Relaxed surfaces of Pd5B2 (C2/c)

Miller indices refer to the conventional cell with roughly a = 12.8 Å, b = 5.0 Å, c = 5.5 Å, beta = 97.0°. A slab's termination, or an adsorbate's site, needn't be the most stable one. Unless it was free, the lattice is the bulk crystal's, which may come from another functional.

A (100) slab with OH added as an adsorbate (B16HOPd40), relaxed in HSE06+D4 with the first 42 atoms held:
58
Lattice="5.4917 0 0 0 9.9209 0 0 0 27.0468" pbc="T T F"
Pd 1.317 4.577 5.932
Pd 4.063 5.344 5.932
Pd 2.17 2.075 7.142
Pd 4.915 7.846 7.142
Pd 4.879 3.023 7.182
B 2.933 4.078 7.227
B 0.187 5.843 7.227
Pd 2.133 6.898 7.182
B 0.322 1.243 7.551
B 3.067 8.678 7.551
Pd 4.077 0.397 8.312
Pd 1.331 9.524 8.312
Pd 1.395 4.574 8.633
Pd 4.141 5.347 8.633
Pd 0.561 2.026 9.582
Pd 3.332 2.812 9.581
Pd 0.587 7.109 9.581
Pd 3.307 7.895 9.582
B 1.714 3.495 10.78
B 4.46 6.426 10.78
B 4.437 1.487 10.872
B 1.691 8.434 10.872
Pd 2.541 0.444 10.994
Pd 5.301 4.492 11.046
Pd 2.555 5.429 11.046
Pd 5.287 9.477 10.994
Pd 0.577 2.131 12.273
Pd 3.323 2.822 12.273
Pd 0.577 7.099 12.273
Pd 3.323 7.79 12.273
Pd 1.344 4.492 13.501
Pd 4.09 5.429 13.501
Pd 4.104 0.444 13.553
Pd 1.358 9.477 13.553
B 2.209 1.487 13.674
B 4.954 8.434 13.674
B 4.932 3.495 13.767
B 2.186 6.426 13.767
Pd 0.592 2.026 14.965
Pd 3.313 2.812 14.966
Pd 0.567 7.109 14.966
Pd 3.338 7.895 14.965
Pd 5.233 4.572 15.84
Pd 2.485 5.354 15.854
Pd 2.561 0.322 16.16
Pd 5.285 9.529 16.161
B 0.858 1.214 16.89
B 3.688 4.025 17.156
B 0.927 5.903 17.192
Pd 1.758 2.988 17.323
Pd 4.507 6.975 17.254
Pd 1.752 7.84 17.333
Pd 4.49 2.041 17.363
B 3.714 9.004 17.534
Pd 5.301 4.614 18.476
Pd 2.573 5.331 18.489
O 3.738 9.398 18.841
H 4.476 9.023 19.332
